Relaxed structures: P63/mmc Be(0001) on R-3m Sb2Te2Se(0001)

25 cells of Be(0001) on 7 of Sb2Te2Se(0001), with [2-1-10] along [41-50]; the film is strained by −1.8% and −1.8% in the plane and +0.1% along its normal. The learned potential PET-MAD placed the film on the substrate, for up to three pairs of terminations. DFT then relaxed up to 6 Å on each side of the interface, with the rest of the substrate held and the rest of the film rigid, and the same atoms of each slab alone.

The interface (Be150Sb42Se21Te42), relaxed in r2SCAN+rVV10:
255
Lattice="-2.0995 10.9095 0 -8.3982 -7.273 0 0 0 53.76" pbc="T T F"
Te -6.294 -3.638 7.161
Te -8.393 -0.001 7.161
Te -4.194 -0.001 7.161
Te -10.493 3.635 7.161
Te -6.294 3.635 7.161
Te -2.095 3.635 7.161
Te -4.194 7.272 7.161
Sb -8.395 -2.423 8.884
Sb -4.195 -2.423 8.884
Sb -6.295 1.214 8.884
Sb -2.096 1.213 8.884
Sb -8.395 4.85 8.884
Sb -4.195 4.85 8.884
Sb -2.096 8.486 8.884
Se -8.392 -4.846 10.681
Se -6.293 -1.21 10.681
Se -2.094 -1.21 10.681
Se -8.392 2.427 10.681
Se -4.193 2.427 10.681
Se -6.293 6.063 10.681
Se -2.094 6.063 10.681
Sb -6.299 -3.637 12.475
Sb -8.398 0 12.475
Sb -4.199 0 12.475
Sb 0 0 12.475
Sb -6.299 3.636 12.475
Sb -2.1 3.636 12.475
Sb -4.199 7.273 12.475
Te -8.398 -2.424 14.209
Te -4.199 -2.424 14.209
Te -6.299 1.212 14.209
Te -2.099 1.212 14.209
Te -8.398 4.849 14.209
Te -4.199 4.849 14.209
Te -2.099 8.485 14.209
Te -8.398 -4.849 17.318
Te -6.299 -1.212 17.318
Te -2.1 -1.212 17.318
Te -8.398 2.424 17.318
Te -4.199 2.424 17.318
Te -6.299 6.061 17.318
Te -2.099 6.061 17.318
Sb -6.299 -3.637 19.052
Sb -8.398 0 19.052
Sb -4.199 0 19.052
Sb 0 0 19.052
Sb -6.299 3.636 19.052
Sb -2.1 3.636 19.052
Sb -4.199 7.273 19.052
Se -8.398 -2.424 20.834
Se -4.199 -2.424 20.834
Se -6.299 1.212 20.834
Se -2.099 1.212 20.834
Se -8.398 4.849 20.834
Se -4.199 4.849 20.834
Se -2.099 8.485 20.834
Sb -8.398 -4.849 22.615
Sb -6.299 -1.212 22.615
Sb -2.1 -1.212 22.615
Sb -8.398 2.424 22.615
Sb -4.199 2.424 22.615
Sb -6.299 6.061 22.615
Sb -2.099 6.061 22.615
Te -6.299 -3.637 24.349
Te -8.398 0 24.349
Te -4.199 0 24.349
Te 0 0 24.349
Te -6.299 3.636 24.349
Te -2.1 3.636 24.349
Te -4.199 7.273 24.349
Te -8.398 -2.424 27.458
Te -4.199 -2.424 27.458
Te -6.299 1.212 27.458
Te -2.099 1.212 27.458
Te -8.398 4.849 27.458
Te -4.199 4.849 27.458
Te -2.099 8.485 27.458
Sb -8.398 -4.849 29.193
Sb -6.299 -1.212 29.193
Sb -2.1 -1.212 29.193
Sb -8.398 2.424 29.193
Sb -4.199 2.424 29.193
Sb -6.299 6.061 29.193
Sb -2.099 6.061 29.193
Se -6.299 -3.641 30.956
Se -8.401 0.002 30.957
Se -4.197 0.003 30.959
Se -0.001 -0.001 30.965
Se -6.298 3.634 30.957
Se -2.097 3.639 30.958
Se -4.205 7.276 30.959
Sb -2.105 1.204 32.739
Sb -4.201 4.842 32.75
Sb -8.402 4.853 32.745
Sb -2.095 8.481 32.745
Sb -8.402 -2.43 32.755
Sb -4.194 -2.431 32.754
Sb -6.302 1.209 32.755
Te -8.393 -4.857 34.491
Te -6.297 -1.217 34.507
Te -2.099 -1.216 34.489
Te -8.402 2.415 34.494
Te -4.202 2.418 34.493
Te -2.096 6.046 34.496
Te -6.294 6.057 34.497
Be -7.585 -4.725 37.544
Be -6.337 -1.09 37.492
Be -8.858 1.814 37.538
Be -1.709 5.449 37.534
Be -5.912 -3.281 37.606
Be -8.022 -2.543 37.603
Be -4.235 -1.825 37.607
Be -8.434 -0.363 37.611
Be -2.562 -0.356 37.561
Be -4.65 0.363 37.603
Be -6.747 1.091 37.605
Be -0.882 1.087 37.591
Be -2.961 1.811 37.588
Be -5.086 2.545 37.559
Be -7.165 3.281 37.593
Be -1.306 3.275 37.602
Be -9.274 4.003 37.602
Be -3.395 4.011 37.595
Be -5.483 4.717 37.594
Be -7.608 5.449 37.591
Be -3.826 6.18 37.606
Be -5.914 6.92 37.551
Be -2.138 7.65 37.592
Be -4.231 8.353 37.581
Be -2.547 9.818 37.602
Be -8.013 -5.942 39.424
Be -6.333 -4.484 39.444
Be -8.437 -3.753 39.425
Be -4.657 -3.028 39.442
Be -6.756 -2.305 39.417
Be -8.85 -1.574 39.44
Be -2.979 -1.577 39.423
Be -5.072 -0.848 39.425
Be -7.178 -0.119 39.431
Be -1.296 -0.119 39.429
Be -9.274 0.606 39.434
Be -3.397 0.605 39.441
Be -5.496 1.333 39.438
Be -7.591 2.06 39.419
Be -1.715 2.062 39.445
Be -9.697 2.789 39.435
Be -3.814 2.791 39.411
Be -5.915 3.515 39.445
Be -8.016 4.245 39.442
Be -2.135 4.241 39.435
Be -6.335 5.697 39.408
Be -2.558 6.428 39.414
Be -4.653 7.151 39.44
Be -2.973 8.606 39.441
Be -4.234 4.972 39.45
Be -7.6 -4.745 41.234
Be -8.021 -2.563 41.248
Be -6.342 -1.11 41.225
Be -2.564 -0.382 41.238
Be -4.662 0.345 41.248
Be -6.76 1.074 41.25
Be -0.882 1.072 41.244
Be -8.86 1.799 41.233
Be -2.979 1.801 41.245
Be -5.083 2.526 41.238
Be -7.181 3.256 41.245
Be -1.303 3.255 41.249
Be -9.28 3.983 41.249
Be -3.402 3.983 41.244
Be -5.499 4.71 41.247
Be -7.601 5.436 41.245
Be -1.72 5.437 41.233
Be -5.923 6.893 41.235
Be -2.143 7.62 41.245
Be -4.24 8.345 41.242
Be -2.56 9.801 41.249
Be -5.921 -3.29 41.251
Be -4.241 -1.836 41.251
Be -8.44 -0.381 41.253
Be -3.821 6.164 41.251
Be -8.016 -5.945 43.056
Be -6.337 -4.49 43.056
Be -8.436 -3.763 43.056
Be -4.657 -3.035 43.056
Be -6.756 -2.308 43.056
Be -8.856 -1.581 43.056
Be -2.977 -1.581 43.056
Be -5.077 -0.853 43.056
Be -7.176 -0.126 43.056
Be -1.298 -0.126 43.056
Be -9.276 0.601 43.056
Be -3.397 0.601 43.056
Be -5.497 1.329 43.056
Be -7.596 2.056 43.056
Be -1.718 2.056 43.056
Be -9.696 2.783 43.056
Be -3.817 2.783 43.056
Be -5.917 3.51 43.056
Be -8.016 4.238 43.056
Be -2.138 4.238 43.056
Be -4.237 4.965 43.056
Be -6.337 5.692 43.056
Be -2.557 6.42 43.056
Be -4.657 7.147 43.056
Be -2.977 8.602 43.056
Be -7.599 -4.732 44.841
Be -5.919 -3.278 44.841
Be -8.019 -2.55 44.841
Be -4.239 -1.823 44.841
Be -6.339 -1.096 44.841
Be -8.438 -0.368 44.841
Be -2.56 -0.368 44.841
Be -4.659 0.359 44.841
Be -6.759 1.086 44.841
Be -0.88 1.086 44.841
Be -8.858 1.814 44.841
Be -2.98 1.813 44.841
Be -5.079 2.541 44.841
Be -7.179 3.268 44.841
Be -1.3 3.268 44.841
Be -9.278 3.995 44.841
Be -3.4 3.995 44.841
Be -5.499 4.723 44.841
Be -7.599 5.45 44.841
Be -1.72 5.45 44.841
Be -3.82 6.177 44.841
Be -5.919 6.905 44.841
Be -2.14 7.632 44.841
Be -4.239 8.359 44.841
Be -2.56 9.814 44.841
Be -8.018 -5.944 46.678
Be -6.338 -4.489 46.678
Be -8.438 -3.762 46.678
Be -4.658 -3.035 46.678
Be -6.758 -2.307 46.678
Be -8.858 -1.58 46.678
Be -2.979 -1.58 46.678
Be -5.078 -0.853 46.678
Be -7.178 -0.126 46.678
Be -1.299 -0.126 46.678
Be -9.277 0.602 46.678
Be -3.399 0.602 46.678
Be -5.498 1.329 46.678
Be -7.598 2.056 46.678
Be -1.719 2.056 46.678
Be -9.697 2.784 46.678
Be -3.819 2.784 46.678
Be -5.918 3.511 46.678
Be -8.018 4.238 46.678
Be -2.139 4.238 46.678
Be -4.239 4.966 46.678
Be -6.338 5.693 46.678
Be -2.559 6.42 46.678
Be -4.658 7.147 46.678
Be -2.979 8.602 46.678

The strained slab of P63/mmc Be(0001) alone (Be150), relaxed in r2SCAN+rVV10:
150
Lattice="-2.0995 10.9095 0 -8.3982 -7.273 0 0 0 22.4" pbc="T T F"
Be -7.597 -4.736 6.62
Be -5.918 -3.281 6.62
Be -8.017 -2.554 6.62
Be -4.238 -1.827 6.62
Be -6.338 -1.1 6.62
Be -8.437 -0.372 6.62
Be -2.558 -0.372 6.62
Be -4.658 0.355 6.62
Be -6.757 1.082 6.62
Be -0.879 1.083 6.62
Be -8.857 1.81 6.62
Be -2.978 1.81 6.62
Be -5.078 2.537 6.62
Be -7.177 3.264 6.62
Be -1.299 3.264 6.62
Be -9.277 3.992 6.62
Be -3.398 3.992 6.62
Be -5.498 4.719 6.62
Be -7.597 5.446 6.62
Be -1.719 5.446 6.62
Be -3.818 6.174 6.62
Be -5.918 6.901 6.62
Be -2.138 7.628 6.62
Be -4.238 8.355 6.62
Be -2.558 9.81 6.62
Be -8.016 -5.945 8.469
Be -6.337 -4.49 8.469
Be -8.436 -3.763 8.469
Be -4.657 -3.036 8.469
Be -6.757 -2.308 8.469
Be -8.856 -1.581 8.469
Be -2.978 -1.581 8.469
Be -5.077 -0.854 8.469
Be -7.176 -0.127 8.469
Be -1.298 -0.127 8.469
Be -9.276 0.601 8.469
Be -3.397 0.601 8.469
Be -5.497 1.328 8.469
Be -7.596 2.055 8.469
Be -1.718 2.055 8.469
Be -9.696 2.783 8.469
Be -3.817 2.783 8.469
Be -5.917 3.51 8.469
Be -8.016 4.237 8.469
Be -2.138 4.237 8.469
Be -4.237 4.965 8.469
Be -6.337 5.692 8.469
Be -2.558 6.419 8.469
Be -4.657 7.147 8.469
Be -2.978 8.601 8.469
Be -7.603 -4.751 10.279
Be -5.923 -3.296 10.279
Be -8.023 -2.569 10.279
Be -4.244 -1.842 10.279
Be -6.343 -1.114 10.279
Be -8.443 -0.387 10.279
Be -2.564 -0.387 10.279
Be -4.664 0.34 10.279
Be -6.763 1.068 10.279
Be -0.885 1.068 10.279
Be -8.863 1.795 10.279
Be -2.984 1.795 10.279
Be -5.084 2.522 10.279
Be -7.183 3.249 10.279
Be -1.305 3.249 10.279
Be -9.283 3.977 10.279
Be -3.404 3.977 10.279
Be -5.503 4.704 10.279
Be -7.603 5.431 10.279
Be -1.724 5.431 10.279
Be -3.824 6.159 10.279
Be -5.923 6.886 10.279
Be -2.144 7.613 10.279
Be -4.244 8.341 10.279
Be -2.564 9.795 10.279
Be -8.018 -5.949 12.088
Be -6.338 -4.494 12.088
Be -8.438 -3.767 12.088
Be -4.659 -3.039 12.088
Be -6.758 -2.312 12.088
Be -8.858 -1.585 12.088
Be -2.979 -1.585 12.088
Be -5.079 -0.857 12.088
Be -7.178 -0.13 12.088
Be -1.3 -0.13 12.088
Be -9.278 0.597 12.088
Be -3.399 0.597 12.088
Be -5.499 1.325 12.088
Be -7.598 2.052 12.088
Be -1.72 2.052 12.088
Be -9.698 2.779 12.088
Be -3.819 2.779 12.088
Be -5.919 3.507 12.088
Be -8.018 4.234 12.088
Be -2.139 4.234 12.088
Be -4.239 4.961 12.088
Be -6.338 5.688 12.088
Be -2.559 6.416 12.088
Be -4.659 7.143 12.088
Be -2.979 8.598 12.088
Be -7.601 -4.736 13.873
Be -5.921 -3.282 13.873
Be -8.021 -2.554 13.873
Be -4.241 -1.827 13.873
Be -6.341 -1.1 13.873
Be -8.44 -0.372 13.873
Be -2.562 -0.372 13.873
Be -4.661 0.355 13.873
Be -6.761 1.082 13.873
Be -0.882 1.082 13.873
Be -8.86 1.809 13.873
Be -2.982 1.809 13.873
Be -5.081 2.537 13.873
Be -7.181 3.264 13.873
Be -1.302 3.264 13.873
Be -9.28 3.991 13.873
Be -3.401 3.991 13.873
Be -5.501 4.719 13.873
Be -7.601 5.446 13.873
Be -1.722 5.446 13.873
Be -3.821 6.173 13.873
Be -5.921 6.901 13.873
Be -2.142 7.628 13.873
Be -4.241 8.355 13.873
Be -2.562 9.81 13.873
Be -8.02 -5.948 15.711
Be -6.34 -4.493 15.711
Be -8.44 -3.766 15.711
Be -4.66 -3.039 15.711
Be -6.76 -2.311 15.711
Be -8.859 -1.584 15.711
Be -2.981 -1.584 15.711
Be -5.08 -0.857 15.711
Be -7.18 -0.13 15.711
Be -1.301 -0.13 15.711
Be -9.279 0.598 15.711
Be -3.401 0.598 15.711
Be -5.5 1.325 15.711
Be -7.6 2.052 15.711
Be -1.721 2.052 15.711
Be -9.699 2.78 15.711
Be -3.821 2.78 15.711
Be -5.92 3.507 15.711
Be -8.02 4.234 15.711
Be -2.141 4.234 15.711
Be -4.24 4.962 15.711
Be -6.34 5.689 15.711
Be -2.561 6.416 15.711
Be -4.66 7.143 15.711
Be -2.981 8.598 15.711
